Relaxed structures from a DFT study of gaseous Nb(NtBu)(NEt2)2; name: (tert-butylimido)bis(diethylamido)niobium

They can include metastable forms and fragments. An ion may have rearranged or come apart. Learned potentials proposed many of the starting structures.

The neutral form of Nb(NtBu)(NEt2)2 (12 C, 29 H, 3 N and 1 Nb atoms, doublet), relaxed in ωB97X-D3(BJ):
45
pbc="F F F"
Nb 0.15 0.517 0.117
C 3.416 -1.804 0.36
C 2.083 -1.981 -0.381
C 2.335 -2.072 -1.894
C 1.372 -3.251 0.108
N 1.235 -0.844 -0.105
H 3.246 -1.747 1.446
H 4.095 -2.648 0.156
H 3.908 -0.873 0.04
H 1.385 -2.212 -2.433
H 2.807 -1.146 -2.257
H 2.998 -2.92 -2.135
H 1.183 -3.193 1.19
H 0.404 -3.367 -0.404
H 1.984 -4.147 -0.093
C -2.47 2.08 2.419
C -1.031 2.266 1.936
N -0.197 1.071 1.997
C 0.12 0.628 3.342
C 1.146 -0.494 3.35
H -2.959 1.258 1.872
H -3.057 3 2.267
H -2.502 1.836 3.492
H -1.056 2.625 0.882
H -0.548 3.092 2.493
H 0.506 1.489 3.924
H -0.796 0.289 3.863
H 1.365 -0.81 4.383
H 2.082 -0.166 2.875
H 0.776 -1.363 2.787
C -1.962 3.102 -2.066
C -2.174 1.692 -1.515
N -0.956 0.884 -1.511
C -0.69 0.233 -2.798
C -1.456 -1.077 -2.969
H -2.908 3.667 -2.088
H -1.561 3.072 -3.091
H -1.24 3.656 -1.444
H -2.574 1.758 -0.488
H -2.962 1.178 -2.096
H -0.936 0.926 -3.624
H 0.389 0.035 -2.877
H -2.544 -0.924 -2.892
H -1.158 -1.789 -2.184
H -1.248 -1.531 -3.952

The cation of Nb(NtBu)(NEt2)2 (12 C, 29 H, 3 N and 1 Nb atoms, charge +1, singlet), relaxed in ωB97X-D3(BJ):
45
pbc="F F F"
Nb 0.081 0.268 0.947
C -0.355 2.385 -2.501
C -1.256 1.511 -1.621
C -1.668 0.231 -2.359
C -2.491 2.296 -1.16
N -0.504 1.125 -0.438
H -0.034 3.286 -1.956
H -0.896 2.701 -3.406
H 0.542 1.83 -2.814
H -2.306 -0.398 -1.719
H -0.781 -0.354 -2.647
H -2.23 0.477 -3.273
H -3.079 2.625 -2.031
H -2.195 3.191 -0.59
H -3.141 1.67 -0.529
C 3.274 1.294 -0.985
C 2.541 -0.039 -0.885
N 1.856 -0.206 0.4
C 2.702 -0.703 1.491
C 1.999 -0.539 2.839
H 4.032 1.406 -0.194
H 3.79 1.375 -1.954
H 2.56 2.129 -0.906
H 3.24 -0.882 -1.019
H 1.786 -0.115 -1.68
H 3.648 -0.138 1.503
H 2.956 -1.763 1.32
H 1.743 0.525 3.038
H 2.654 -0.833 3.67
H 1.096 -1.172 2.922
C 0.254 -3.102 -0.135
C -1.072 -2.667 0.465
N -0.995 -1.354 1.088
C -2.27 -0.862 1.618
C -2.084 0.44 2.418
H 0.162 -4.111 -0.564
H 1.044 -3.131 0.631
H 0.573 -2.418 -0.936
H -1.854 -2.653 -0.318
H -1.4 -3.397 1.226
H -2.677 -1.616 2.313
H -3.016 -0.713 0.815
H -1.391 0.304 3.27
H -1.798 1.324 1.795
H -3.037 0.771 2.852

The anion of Nb(NtBu)(NEt2)2 (12 C, 29 H, 3 N and 1 Nb atoms, charge -1, singlet), relaxed in ωB97X-D3(BJ):
45
pbc="F F F"
Nb 0.029 0.354 0.145
C 3.402 -1.829 0.379
C 2.072 -2.068 -0.36
C 2.346 -2.158 -1.874
C 1.446 -3.388 0.123
N 1.17 -0.987 -0.098
H 3.226 -1.791 1.466
H 4.137 -2.627 0.167
H 3.824 -0.859 0.071
H 1.403 -2.333 -2.415
H 2.769 -1.204 -2.229
H 3.051 -2.974 -2.118
H 1.243 -3.332 1.204
H 0.483 -3.549 -0.387
H 2.107 -4.252 -0.072
C -2.46 2.174 2.494
C -1.03 2.288 1.948
N -0.239 1.077 2.026
C 0.141 0.708 3.367
C 1.157 -0.427 3.378
H -2.998 1.36 1.982
H -3.018 3.116 2.346
H -2.46 1.949 3.572
H -1.084 2.608 0.887
H -0.509 3.128 2.458
H 0.575 1.59 3.892
H -0.741 0.402 3.97
H 1.426 -0.705 4.412
H 2.065 -0.129 2.834
H 0.748 -1.309 2.861
C -2.06 3.073 -2.009
C -2.23 1.626 -1.526
N -1.004 0.852 -1.544
C -0.668 0.311 -2.852
C -1.405 -0.993 -3.178
H -3.021 3.619 -1.994
H -1.668 3.103 -3.038
H -1.34 3.605 -1.368
H -2.635 1.641 -0.498
H -3.019 1.133 -2.131
H -0.869 1.056 -3.651
H 0.416 0.121 -2.884
H -2.499 -0.856 -3.161
H -1.152 -1.75 -2.419
H -1.124 -1.374 -4.177
